Relaxed surfaces of Te5Sb (R-3m)

Miller indices refer to the conventional cell with roughly a = 4.2 Å, c = 38.1 Å. A slab's termination, or an adsorbate's site, needn't be the most stable one. Unless it was free, the lattice is the bulk crystal's, which may come from another functional.

A (0001) slab (1 Sb and 5 Te atoms), relaxed in r2SCAN+rVV10 with the first 2 atoms held:
6
Lattice="4.126 0 0 -2.063 3.5732 0 0 0 24.662" pbc="T T F"
Te 0 2.382 10.814
Te 0 0 13.747
Te 0 0 7.17
Sb 2.063 1.191 8.98
Te 0 2.382 15.613
Te 2.063 1.191 17.474
